Relaxed surfaces of Ba3Bi2O (Cmcm)

Miller indices refer to the conventional cell with roughly a = 4.1 Å, b = 26.9 Å, c = 7.7 Å. A slab's termination, or an adsorbate's site, needn't be the most stable one. Unless it was free, the lattice is the bulk crystal's, which may come from another functional.

A (152) slab (30 Ba, 20 Bi and 10 O atoms), relaxed in r2SCAN+rVV10 with the first 20 atoms held:
60
Lattice="11.1421 0 0 -3.824 15.261 0 0 0 28.1188" pbc="T T F"
O 8.923 1.537 12.25
Bi 2.172 11.349 12.586
Bi -0.755 5.644 12.79
Ba 3.636 14.756 12.767
Bi 4.816 5.766 12.852
Ba 7.743 11.915 12.875
Bi 1.889 0.061 13.057
O 6.28 9.873 13.392
Ba 2.005 7.941 13.937
Ba 7.627 7.917 13.984
Ba 4.649 2.225 14.135
Ba 10.27 2.201 14.182
O 5.996 0.27 14.726
Bi -0.755 10.082 15.062
Ba 0.709 13.488 15.243
Bi 7.46 4.376 15.266
Bi 1.889 4.498 15.329
Ba 4.816 10.647 15.352
Bi 6.28 14.054 15.533
O 3.352 8.605 15.869
Ba 2.638 14.408 8.068
Bi -0.596 8.029 8.294
Bi 7.294 2.531 8.398
O 1.095 12.685 8.629
Ba -0.872 4.597 8.822
Ba 2.065 10.554 8.83
Ba 8.061 10.645 8.914
Ba 5.088 5.125 9.263
O 0.262 2.867 9.956
Bi 1.84 6.958 10.084
Bi 4.98 12.387 10.061
Bi 7.933 7.204 10.213
Ba 10.281 0.767 10.306
Bi 5.062 1.518 10.368
Ba -0.261 13.3 10.607
O -1.902 11.318 10.825
Ba 1.983 3.465 11.476
Ba 4.933 9.131 11.484
Ba -0.602 9.247 11.614
Ba 7.668 3.618 11.755
Ba 4.607 6.524 16.364
Ba 1.736 0.895 16.505
Ba 7.343 1.011 16.635
Ba -0.849 6.677 16.643
O -0.789 14.086 17.294
Ba -2.43 12.104 17.512
Bi 7.214 8.624 17.75
Ba 1.995 9.375 17.813
Bi 4.343 2.939 17.906
Bi -0.707 3.185 18.035
Bi 3.472 13.016 18.058
O 0.872 7.275 18.163
Ba 7.188 5.017 18.856
Ba 0.391 14.758 19.205
Ba 2.006 5.545 19.297
Ba 6.386 14.849 19.288
O 7.357 12.718 19.489
Bi 4.982 7.611 19.721
Bi 1.729 2.113 19.825
Ba 5.814 10.995 20.051

A (111) slab (18 Ba, 12 Bi and 6 O atoms), relaxed in r2SCAN+rVV10 with the first 18 atoms held:
36
Lattice="8.6731 0 0 0.9401 13.7012 0 0 0 27.1153" pbc="T T F"
O 2.638 4.053 11.418
Ba 5.244 11.226 11.443
Bi 6.975 4.991 11.541
Bi 2.638 8.71 12.031
Ba 4.369 2.475 12.129
O 6.975 9.649 12.154
Bi 2.638 13.652 12.681
Ba 8.705 10.988 13.249
Ba 1.698 5.389 13.396
Ba 6.035 7.846 13.719
Ba 7.701 2.247 13.867
Bi 6.035 13.284 14.435
O 0.758 3.586 14.961
Ba 3.364 10.76 14.987
Bi 5.095 4.525 15.085
Bi 0.758 8.244 15.574
Ba 2.488 2.009 15.672
O 5.095 9.183 15.697
Ba 6.385 11.612 7.949
O 8.142 10.435 8.769
Bi 4.13 8.982 9.037
Ba 1.596 11.397 9.454
Bi 3.216 0.34 9.67
Ba 3.924 5.737 10.089
Ba 7.806 8.364 10.159
Ba 0.767 2.802 10.282
Bi 7.089 0.073 11.05
Bi 9.317 13.162 16.066
Ba 6.966 10.433 16.833
Ba 8.6 4.871 16.956
Ba 3.809 7.498 17.026
Bi 4.517 12.895 17.445
Ba 6.137 1.838 17.661
Bi 3.603 4.253 18.079
O 8.264 2.801 18.346
Ba 1.348 1.623 19.167

A (021) slab (12 Ba, 8 Bi and 4 O atoms), relaxed in r2SCAN+rVV10 with the first 10 atoms held:
24
Lattice="4.0383 0 0 -2.0191 15.6027 0 0 0 27.6689" pbc="T T F"
Ba 2.019 4.161 11.554
Ba 0 7.781 11.754
Bi 2.019 10.942 12.13
Ba 0 14.02 12.637
Bi 0 1.449 13.086
Bi 2.019 6.602 14.583
Ba 0 9.633 15.032
Bi 2.019 12.711 15.539
Ba 2.019 0.27 15.915
Ba 0 3.89 16.115
Bi 2.019 2.905 8.109
Ba 0 5.815 8.333
Bi 2.019 9.014 8.926
Ba 0 11.923 9.327
Ba 0 0.255 9.594
O 0 14.273 10.088
O 0 5.565 10.745
O 2.019 2.486 16.924
O 0 9.38 17.581
Ba 2.019 7.796 18.075
Ba 0 11.73 18.342
Bi 2.019 14.64 18.743
Ba 2.019 2.236 19.336
Bi 0 5.146 19.56

A (130) slab (18 Ba, 12 Bi and 6 O atoms), relaxed in r2SCAN+rVV10 with the first 16 atoms held:
36
Lattice="7.6756 0 0 0 14.8735 0 0 0 26.8089" pbc="T T F"
O 1.919 7.737 11.333
Bi 5.757 3.227 11.532
Bi 1.919 3.352 11.588
O 5.757 13.715 11.788
Ba 0.036 0.185 12.387
Ba 3.801 0.185 12.387
Ba 5.757 11.447 12.987
Bi 1.919 12.028 13.246
Bi 5.757 7.78 13.563
Ba 1.919 8.36 13.822
Ba 3.874 4.749 14.422
Ba 7.639 4.749 14.422
O 1.919 6.093 15.021
Bi 5.757 1.582 15.221
Bi 1.919 1.707 15.276
O 5.757 12.07 15.476
O 5.757 0.329 8.409
Bi 1.919 4.5 8.591
Ba 0.029 1.558 8.757
Ba 3.809 1.558 8.757
Ba 5.757 12.935 9.365
Bi 1.919 13.512 9.774
Ba 1.919 9.974 10.216
Bi 5.757 9.277 10.269
Ba 3.879 6.403 10.689
Ba 7.634 6.403 10.689
Ba 0.041 13.405 16.119
Ba 3.797 13.405 16.119
Bi 1.919 10.531 16.54
Ba 5.757 9.833 16.592
Bi 5.757 6.296 17.035
Ba 1.919 6.873 17.444
Ba 3.866 3.376 18.052
Ba 7.647 3.376 18.052
Bi 5.757 0.434 18.218
O 1.919 4.605 18.4

A (133) slab (30 Ba, 20 Bi and 10 O atoms), relaxed in r2SCAN+rVV10 with the first 24 atoms held:
60
Lattice="14.3417 0 0 5.1169 13.9656 0 0 0 27.1031" pbc="T T F"
Bi 9.555 9.309 11.885
Bi 13.315 0.31 11.959
Ba 6.842 11.779 11.95
Ba 10.602 2.925 12.059
O 16.726 10.23 12.104
Ba 7.849 6.028 12.213
Ba 15.02 8.439 12.788
O 6.144 4.238 12.896
Ba 12.268 11.542 12.942
Bi 4.438 0.192 13.042
Ba 1.686 2.689 13.051
Bi 13.315 5.159 13.116
Bi 6.144 8.807 13.987
Ba 17.772 11.277 14.052
Bi 15.02 13.774 14.061
Ba 7.19 2.424 14.162
O 13.315 9.728 14.207
Ba 4.438 5.526 14.315
Ba 11.609 7.938 14.89
O 2.733 3.736 14.999
Ba 8.857 11.04 15.044
Bi 6.144 13.656 15.144
Ba 12.617 2.187 15.153
Bi 9.903 4.657 15.218
O 8.231 11.556 8.127
Ba 6.03 12.561 8.341
Ba 7.774 9.297 8.824
Ba 8.561 3.571 8.894
Ba 10.224 12.512 9.055
Bi 12.118 1.013 9.185
Bi 5.669 6.111 9.151
Ba 14.696 3.306 9.862
O 5.901 10.649 9.891
Bi 12.188 9.732 9.96
Bi 2.733 0.786 10.353
Ba 11.459 6.466 10.497
O 9.588 4.78 10.62
Bi 2.792 5.754 10.8
Ba 4.248 8.978 10.843
Ba 15.625 12.12 10.751
Ba 5.182 3.175 10.904
Bi 7.816 0.695 10.991
Bi 11.643 13.27 16.112
Ba 14.276 10.79 16.199
Ba 15.211 4.988 16.26
Bi 16.666 8.212 16.303
Ba 3.833 1.846 16.352
O 9.87 9.185 16.483
Ba 8 7.499 16.606
Bi 16.725 13.18 16.75
Bi 7.271 4.234 17.143
O 13.557 3.317 17.212
Ba 4.762 10.659 17.241
Bi 7.341 12.953 17.918
Ba 9.234 1.454 18.048
Bi 13.79 7.855 17.952
Ba 10.898 10.394 18.21
Ba 11.684 4.669 18.279
Ba 13.428 1.405 18.762
O 11.228 2.41 18.976

A (190) slab (30 Ba, 20 Bi and 10 O atoms), relaxed in r2SCAN+rVV10 with the first 26 atoms held:
60
Lattice="7.6756 0 0 0 22.6883 0 0 0 29.5303" pbc="T T F"
Bi 5.757 22.647 12.293
Bi 1.919 0.041 12.402
Ba 5.757 12.895 12.736
O 5.757 15.46 12.794
Ba 3.874 3.113 13.14
Ba 7.639 3.113 13.14
Bi 1.919 13.276 13.245
Bi 5.757 6.178 13.868
Ba 0.036 16.34 13.972
Ba 3.801 16.34 13.972
O 1.919 3.994 14.318
Ba 1.919 6.559 14.377
Bi 5.757 19.413 14.71
Bi 1.919 19.495 14.82
Ba 5.757 9.66 15.153
O 5.757 12.225 15.212
Ba 3.874 22.567 15.558
Ba 7.639 22.567 15.558
Bi 1.919 10.041 15.663
Bi 5.757 2.944 16.285
Ba 0.036 13.106 16.39
Ba 3.801 13.106 16.39
O 1.919 0.76 16.736
Ba 1.919 3.324 16.795
Bi 5.757 16.178 17.128
Bi 1.919 16.26 17.238
Ba 5.757 19.498 8.003
O 5.757 21.819 8.372
Bi 1.919 19.459 8.578
Ba 0.017 0.274 9.158
Ba 3.821 0.274 9.158
Bi 5.757 3.194 9.926
Bi 1.919 3.338 9.963
Ba 5.757 16.26 10.394
O 5.757 18.657 10.382
Bi 1.919 16.807 10.47
Ba 3.86 6.327 10.702
Ba 7.653 6.327 10.702
Ba 0.029 19.669 11.609
Ba 3.809 19.669 11.609
Bi 5.757 9.123 11.675
O 1.919 7.303 11.801
Ba 1.919 9.826 12.073
Ba 5.757 6.393 17.457
O 5.757 8.917 17.73
Bi 1.919 7.096 17.855
Ba 3.866 19.239 17.921
Ba 7.647 19.239 17.921
Ba 0.022 9.893 18.829
Ba 3.815 9.893 18.829
O 1.919 20.25 19.148
Bi 5.757 22.101 19.061
Ba 1.919 22.648 19.136
Bi 5.757 12.881 19.567
Bi 1.919 13.025 19.605
Ba 3.854 15.946 20.372
Ba 7.659 15.946 20.372
Bi 5.757 19.449 20.953
O 1.919 17.089 21.159
Ba 1.919 19.409 21.527

A (171) slab (24 Ba, 16 Bi and 8 O atoms), relaxed in r2SCAN+rVV10 with the first 18 atoms held:
48
Lattice="8.6731 0 0 -2.0922 18.4659 0 0 0 26.2276" pbc="T T F"
Bi 2.426 11.549 11.188
Ba 3.943 3.783 11.324
Ba 3.152 7.856 11.409
Ba 5.097 13.931 12.19
Ba 4.307 18.004 12.274
Bi 5.823 10.238 12.41
O 3.367 15.63 12.517
Ba 6.613 6.623 12.748
Bi 7.339 3.04 13.07
Bi -0.97 16.326 13.158
Ba -0.244 12.744 13.48
O 3.002 3.737 13.711
Bi 0.546 9.128 13.817
Ba 2.062 1.362 13.953
Ba 1.272 5.436 14.038
Ba 3.217 11.51 14.819
Ba 2.426 15.584 14.903
Bi 3.943 7.817 15.039
Ba 3.919 17.722 8.084
Bi 4.924 2.473 8.189
Ba 4.833 10.673 8.615
Bi 4.911 14.281 8.579
Ba 5.908 6.228 8.765
O 6.144 8.682 8.771
Bi -1.223 12.85 9.64
Ba -1.413 16.678 9.734
Ba 8.342 2.267 9.789
Ba -0.45 9.282 9.923
O 5.48 18.296 9.854
Bi 3.381 0.475 10.075
Bi 0.565 5.761 10.255
Ba 1.783 15.099 10.782
O 4.886 6.149 11.031
O 1.483 13.218 15.197
Ba 4.586 4.268 15.445
Bi 5.804 13.605 15.972
Bi 5.08 0.426 16.153
Ba 6.819 10.084 16.305
O 0.889 1.071 16.374
Ba 6.7 17.1 16.438
Ba 7.782 2.689 16.494
Bi 7.592 6.516 16.588
O 0.225 10.685 17.457
Ba 0.461 13.139 17.462
Bi 1.458 5.086 17.649
Ba 1.536 8.694 17.613
Bi 1.445 16.894 18.039
Ba 2.45 1.645 18.143

A (150) slab (24 Ba, 16 Bi and 8 O atoms), relaxed in r2SCAN+rVV10 with the first 24 atoms held:
48
Lattice="7.6756 0 0 0 16.9249 0 0 0 27.0184" pbc="T T F"
O 5.757 0.427 11.141
Bi 5.757 11.173 11.58
Bi 5.757 4.763 11.848
Ba 3.874 8.028 11.759
Ba 7.639 8.028 11.759
Ba 5.757 14.877 11.818
Bi 1.919 4.873 11.929
Ba 0.036 1.607 12.019
Ba 3.801 1.607 12.019
Ba 1.919 11.683 11.96
Bi 1.919 15.387 12.197
O 1.919 9.208 12.636
O 5.757 14.943 14.382
Bi 5.757 8.764 14.822
Ba 3.874 5.619 15
Ba 7.639 5.619 15
Bi 5.757 2.354 15.089
Ba 5.757 12.468 15.059
Bi 1.919 2.464 15.171
Ba 1.919 9.274 15.201
Ba 0.036 16.124 15.26
Ba 3.801 16.124 15.26
Bi 1.919 12.979 15.438
O 1.919 6.8 15.877
O 5.757 2.747 8.291
Ba 3.862 10.369 8.546
Ba 7.651 10.369 8.546
Ba 5.757 0.333 8.606
Bi 5.757 13.298 8.59
Ba 0.03 3.986 8.665
Ba 3.808 3.986 8.665
Bi 1.919 7.205 8.744
Bi 5.757 7.003 8.799
Ba 1.919 14.132 8.841
Bi 1.919 0.802 9.012
O 1.919 11.59 9.309
O 5.757 12.562 17.709
Bi 5.757 6.424 18.006
Bi 1.919 0.223 18.219
Ba 5.757 10.019 18.178
Bi 5.757 0.021 18.274
Ba 3.868 3.241 18.354
Ba 7.646 3.241 18.354
Ba 1.919 6.894 18.412
Bi 1.919 10.853 18.428
Ba 0.024 13.782 18.473
Ba 3.814 13.782 18.473
O 1.919 4.48 18.728

A (010) slab (6 Ba, 4 Bi and 2 O atoms), relaxed in r2SCAN+rVV10 with the first 2 atoms held:
12
Lattice="4.0383 0 0 0 7.6756 0 0 0 26.9051" pbc="T T F"
Bi 0 5.757 13.384
Bi 0 1.919 13.521
Ba 0 5.757 8.028
Bi 0 1.919 8.519
O 2.019 5.757 9.432
Ba 2.019 0.065 10.991
Ba 2.019 3.772 10.991
Ba 2.019 3.903 15.914
Ba 2.019 7.61 15.914
O 2.019 1.919 17.473
Bi 0 5.757 18.386
Ba 0 1.919 18.877

A (191) slab (30 Ba, 20 Bi and 10 O atoms), relaxed in r2SCAN+rVV10 with the first 24 atoms held:
60
Lattice="8.6731 0 0 -0.2119 21.0515 0 0 0 29.0777" pbc="T T F"
Bi 8.279 14.466 12.512
Ba 7.553 18.061 12.641
Bi 6.975 0.638 12.757
Ba 6.249 4.33 13
Ba 3.002 12.691 13.18
O 3.943 15.077 13.236
O 4.519 5.974 13.536
Ba 5.459 8.361 13.592
Ba 2.212 16.722 13.772
Bi 1.486 20.413 14.015
Ba 0.908 2.991 14.131
Bi 0.182 6.585 14.259
Bi 6.399 11.736 14.818
Ba 5.673 15.331 14.947
Bi 4.883 18.96 15.063
Ba 4.369 1.6 15.306
Ba 1.122 9.96 15.486
O 2.062 12.347 15.542
O 2.638 3.244 15.842
Ba 3.578 5.631 15.898
Ba 0.332 13.991 16.078
Bi 8.279 17.683 16.321
Ba 7.701 0.26 16.437
Bi 6.975 3.855 16.565
Bi 2.983 19.134 8.159
Ba 6.722 18.477 8.609
O 7.073 20.772 8.947
Ba 5.747 1.533 9.05
Bi 5.783 5.21 9.465
Ba 4.865 8.676 9.545
Ba 0.76 0.245 9.974
Bi 8.477 3.796 10.165
Bi 1.456 17.547 10.244
Ba 8.34 7.296 10.793
Ba 4.761 15.609 10.895
O 5.824 17.745 10.91
O 6.567 9.054 11.121
Ba 4.126 19.536 11.506
Ba 7.827 11.141 11.643
Ba 2.888 5.572 11.758
Bi 2.345 9.401 11.774
Bi 3.515 1.898 11.934
Bi 3.065 16.423 17.144
Bi 4.236 8.92 17.304
Ba 3.693 12.749 17.319
Ba 7.427 7.18 17.434
Ba 2.243 19.837 17.572
O 0.014 9.268 17.956
O 0.757 0.577 18.168
Ba 1.82 2.713 18.183
Ba 6.914 11.025 18.284
Bi 5.125 0.774 18.833
Bi 6.777 14.525 18.913
Ba 5.821 18.076 19.103
Ba 1.716 9.645 19.533
Bi 0.798 13.112 19.613
Ba 0.834 16.789 20.027
O 7.97 18.601 20.131
Ba 8.321 20.896 20.468
Bi 3.386 20.238 20.919

A (021) slab (12 Ba, 8 Bi and 4 O atoms), relaxed in r2SCAN+rVV10 with the first 10 atoms held:
24
Lattice="4.0383 0 0 -2.0191 15.6027 0 0 0 28.6006" pbc="T T F"
Ba 0 9.633 12.157
Bi 2.019 12.711 12.663
Ba 2.019 0.27 13.039
Ba 0 3.89 13.239
O 2.019 2.512 14.018
O 0 9.314 14.583
Ba 2.019 7.937 15.361
Ba 0 11.557 15.561
Bi 2.019 14.718 15.937
Ba 2.019 2.194 16.444
O 0 5.544 8.223
Ba 2.019 4.209 8.772
Ba 0 7.727 8.92
Bi 2.019 11.098 9.434
Ba 0 13.997 9.731
Bi 0 1.378 10.218
Bi 2.019 6.618 11.72
Bi 0 5.208 16.881
Bi 2.019 10.449 18.382
Ba 0 13.432 18.869
Bi 0 0.729 19.167
Ba 2.019 4.1 19.681
Ba 0 7.618 19.829
O 2.019 6.283 20.377

A (171) slab (24 Ba, 16 Bi and 8 O atoms), relaxed in r2SCAN+rVV10 with the first 18 atoms held:
48
Lattice="8.6731 0 0 -2.0922 18.4659 0 0 0 26.4047" pbc="T T F"
Bi 3.578 1.866 11.277
Ba 3.002 12.566 11.413
Ba 2.212 16.639 11.497
Ba 6.249 4.248 12.279
Ba 5.459 8.321 12.363
Bi 6.975 0.555 12.499
O 4.519 5.946 12.605
Ba 5.673 15.406 12.837
Bi 0.182 6.643 13.247
Bi 6.399 11.823 13.158
Ba 0.908 3.06 13.568
O 2.062 12.519 13.799
Bi -0.394 17.911 13.906
Ba 1.122 10.145 14.042
Ba 0.332 14.218 14.126
Ba 4.369 1.827 14.908
Ba 3.578 5.9 14.992
Bi 3.002 16.6 15.128
Bi 1.175 16.181 8.134
Ba 4.96 8.187 8.277
Ba 5.743 0.914 8.565
Bi 5.819 4.667 8.698
Ba 4.779 15.296 8.761
O 5.208 17.61 8.815
Bi -0.23 3.276 9.622
Ba -0.293 6.983 9.778
O 6.64 8.767 9.827
Ba -1.328 18.24 9.802
Ba -0.859 10.959 10.11
Bi -0.379 14.53 10.173
Bi 2.406 9.228 10.26
Ba 2.87 5.444 10.904
O 3.972 14.882 11.125
O 2.609 3.584 15.28
Ba 3.711 13.022 15.5
Bi 4.175 9.237 16.144
Bi 6.96 3.936 16.232
Ba 7.44 7.507 16.295
Ba 7.909 0.226 16.603
O -0.059 9.699 16.577
Ba 6.874 11.482 16.627
Bi 6.811 15.19 16.783
O 1.373 0.856 17.59
Ba 1.802 3.17 17.644
Bi 0.762 13.798 17.706
Ba 0.838 17.552 17.84
Ba 1.621 10.278 18.127
Bi 5.406 2.285 18.271
